Relaxed structures: P-3m1 HfS2(0001) on P3121 Se(10-10)

7 cells of HfS2(0001) on 4 of Se(10-10), with [41-50] along [2-42-3]; the film is strained by +4.8% and +3.7% in the plane and −2.8% along its normal. The learned potential PET-MAD placed the film on the substrate, for up to three pairs of terminations. DFT then relaxed up to 6 Å on each side of the interface, with the rest of the substrate held and the rest of the film rigid, and the same atoms of each slab alone.

The interface (28 Hf, 56 S and 72 Se atoms), relaxed in r2SCAN+rVV10:
156
Lattice="8.6239 5.0312 0 -8.6239 5.0312 0 0 0 57.6" pbc="T T F"
Se -6.022 4.926 7.054
Se -1.71 4.926 7.054
Se 2.602 4.926 7.054
Se 6.913 4.926 7.054
Se 1.185 1.598 7.833
Se -3.128 6.629 7.833
Se 1.185 6.629 7.833
Se 5.496 6.629 7.833
Se -1.692 3.26 8.749
Se 2.619 3.26 8.749
Se -1.692 8.291 8.749
Se 2.619 8.291 8.749
Se -8.168 5.018 10.933
Se -3.856 5.018 10.933
Se 0.455 5.018 10.933
Se 4.768 5.018 10.933
Se -0.982 1.677 11.778
Se -5.294 6.708 11.778
Se -0.982 6.708 11.778
Se 3.33 6.708 11.778
Se -3.821 3.354 12.629
Se 0.491 3.354 12.629
Se 4.803 3.354 12.629
Se 0.491 8.385 12.629
Se -5.977 5.031 14.662
Se -1.665 5.031 14.662
Se 2.647 5.031 14.662
Se 6.959 5.031 14.662
Se 1.174 1.677 15.512
Se -3.138 6.708 15.512
Se 1.174 6.708 15.512
Se 5.486 6.708 15.512
Se -1.665 3.354 16.363
Se 2.647 3.354 16.363
Se -1.665 8.385 16.363
Se 2.647 8.385 16.363
Se -8.133 5.031 18.396
Se -3.821 5.031 18.396
Se 0.491 5.031 18.396
Se 4.803 5.031 18.396
Se -0.982 1.677 19.247
Se -5.294 6.708 19.247
Se -0.982 6.708 19.247
Se 3.33 6.708 19.247
Se -3.821 3.354 20.097
Se 0.491 3.354 20.097
Se 4.803 3.354 20.097
Se 0.491 8.385 20.097
Se -5.977 5.031 22.13
Se -1.665 5.031 22.13
Se 2.647 5.031 22.13
Se 6.959 5.031 22.13
Se 1.174 1.677 22.992
Se -3.133 6.71 22.994
Se 1.175 6.712 22.983
Se 5.481 6.711 22.977
Se -1.685 3.361 23.839
Se 2.636 3.361 23.841
Se -1.673 8.398 23.844
Se 2.634 8.398 23.841
Se -3.878 5.077 25.947
Se 0.451 5.082 25.884
Se 4.775 5.099 25.896
Se -8.166 5.083 25.959
Se -1.002 1.74 26.83
Se -1.029 6.743 26.78
Se 3.284 6.747 26.789
Se -5.312 6.779 26.838
Se 4.782 3.448 27.593
Se 0.427 3.462 27.61
Se 0.396 8.434 27.631
Se -3.951 3.429 27.652
S -0.799 2.545 30.639
S 2.893 3.27 30.627
S 6.596 3.999 30.622
S -6.949 4.727 30.614
S -3.255 5.445 30.602
S 0.44 6.15 30.598
S 4.14 6.855 30.62
Hf 1.258 1.833 32
Hf -4.896 3.993 31.972
Hf -1.206 4.713 31.975
Hf 2.488 5.422 31.98
Hf 6.186 6.138 31.997
Hf -3.669 7.587 31.992
Hf 0.033 8.305 31.978
S -2.846 3.28 33.347
S -1.605 6.865 33.346
S 2.088 7.587 33.34
S -0.376 0.384 33.362
S 0.846 3.999 33.354
S 4.542 4.705 33.36
S -5.3 6.139 33.354
S -0.782 2.545 36.376
S 2.914 3.263 36.376
S 6.609 3.982 36.376
S -6.942 4.701 36.376
S -3.246 5.42 36.376
S 0.45 6.138 36.376
S 4.146 6.857 36.376
Hf 1.271 1.825 37.74
Hf -4.889 3.981 37.74
Hf -1.193 4.7 37.74
Hf 2.503 5.419 37.74
Hf 6.199 6.138 37.74
Hf -3.657 7.575 37.74
Hf 0.039 8.294 37.74
S -0.369 0.384 39.103
S -2.833 3.259 39.103
S 0.863 3.978 39.103
S 4.559 4.697 39.103
S -5.297 6.134 39.103
S -1.601 6.853 39.103
S 2.095 7.572 39.103
S -0.782 2.545 42.099
S 2.914 3.263 42.099
S 6.609 3.982 42.099
S -6.942 4.701 42.099
S -3.246 5.42 42.099
S 0.45 6.138 42.099
S 4.146 6.857 42.099
Hf 1.271 1.825 43.463
Hf -4.889 3.981 43.463
Hf -1.193 4.7 43.463
Hf 2.503 5.419 43.463
Hf 6.199 6.138 43.463
Hf -3.657 7.575 43.463
Hf 0.039 8.294 43.463
S -0.369 0.384 44.826
S -2.833 3.259 44.826
S 0.863 3.978 44.826
S 4.559 4.697 44.826
S -5.297 6.134 44.826
S -1.601 6.853 44.826
S 2.095 7.572 44.826
S -0.769 2.536 47.835
S 2.927 3.254 47.835
S 6.623 3.973 47.835
S -6.929 4.692 47.835
S -3.233 5.411 47.835
S 0.463 6.129 47.835
S 4.159 6.848 47.835
Hf 1.286 1.81 49.195
Hf -4.874 3.966 49.195
Hf -1.178 4.685 49.195
Hf 2.518 5.404 49.195
Hf 6.214 6.123 49.195
Hf -3.642 7.56 49.195
Hf 0.054 8.279 49.195
S -0.357 0.374 50.555
S -2.821 3.249 50.555
S 0.875 3.968 50.555
S 4.571 4.687 50.555
S -5.285 6.124 50.555
S -1.589 6.843 50.555
S 2.107 7.562 50.555

The strained slab of P-3m1 HfS2(0001) alone (28 Hf and 56 S atoms), relaxed in r2SCAN+rVV10:
84
Lattice="8.6239 5.0312 0 -8.6239 5.0312 0 0 0 33.6" pbc="T T F"
S -0.784 2.557 6.848
S 2.911 3.275 6.848
S 6.607 3.994 6.847
S -6.946 4.712 6.848
S -3.248 5.432 6.847
S 0.447 6.15 6.848
S 4.144 6.869 6.848
Hf 1.27 1.832 8.212
Hf -4.891 3.99 8.207
Hf -1.197 4.707 8.21
Hf 2.501 5.426 8.211
Hf 6.199 6.147 8.209
Hf -3.659 7.585 8.21
Hf 0.037 8.299 8.209
S -0.37 0.394 9.57
S -2.834 3.27 9.57
S 0.861 3.989 9.571
S 4.559 4.708 9.571
S -5.298 6.145 9.571
S -1.602 6.864 9.571
S 2.094 7.583 9.57
S -0.778 2.55 12.574
S 2.918 3.269 12.574
S 6.614 3.987 12.574
S -6.938 4.706 12.574
S -3.242 5.425 12.574
S 0.454 6.144 12.574
S 4.15 6.862 12.574
Hf 1.275 1.831 13.938
Hf -4.885 3.987 13.938
Hf -1.189 4.705 13.938
Hf 2.507 5.424 13.938
Hf 6.203 6.143 13.938
Hf -3.653 7.58 13.938
Hf 0.043 8.299 13.938
S -0.365 0.39 15.301
S -2.829 3.265 15.301
S 0.867 3.983 15.301
S 4.564 4.702 15.301
S -5.293 6.14 15.301
S -1.597 6.858 15.301
S 2.1 7.577 15.301
S -0.778 2.55 18.297
S 2.918 3.269 18.297
S 6.614 3.987 18.297
S -6.938 4.706 18.297
S -3.242 5.425 18.297
S 0.454 6.144 18.297
S 4.15 6.862 18.297
Hf 1.275 1.831 19.661
Hf -4.885 3.987 19.661
Hf -1.189 4.705 19.661
Hf 2.507 5.424 19.661
Hf 6.203 6.143 19.661
Hf -3.653 7.58 19.661
Hf 0.043 8.299 19.661
S -0.365 0.39 21.024
S -2.829 3.265 21.024
S 0.867 3.983 21.024
S 4.564 4.702 21.024
S -5.293 6.14 21.024
S -1.597 6.858 21.024
S 2.1 7.577 21.024
S -0.765 2.541 24.032
S 2.931 3.26 24.032
S 6.627 3.979 24.032
S -6.925 4.697 24.032
S -3.229 5.416 24.032
S 0.467 6.135 24.032
S 4.163 6.854 24.032
Hf 1.29 1.816 25.393
Hf -4.87 3.972 25.393
Hf -1.174 4.691 25.393
Hf 2.522 5.409 25.393
Hf 6.218 6.128 25.393
Hf -3.638 7.566 25.393
Hf 0.058 8.284 25.393
S -0.352 0.379 26.753
S -2.816 3.254 26.753
S 0.88 3.973 26.753
S 4.576 4.692 26.753
S -5.28 6.13 26.753
S -1.584 6.848 26.753
S 2.112 7.567 26.753
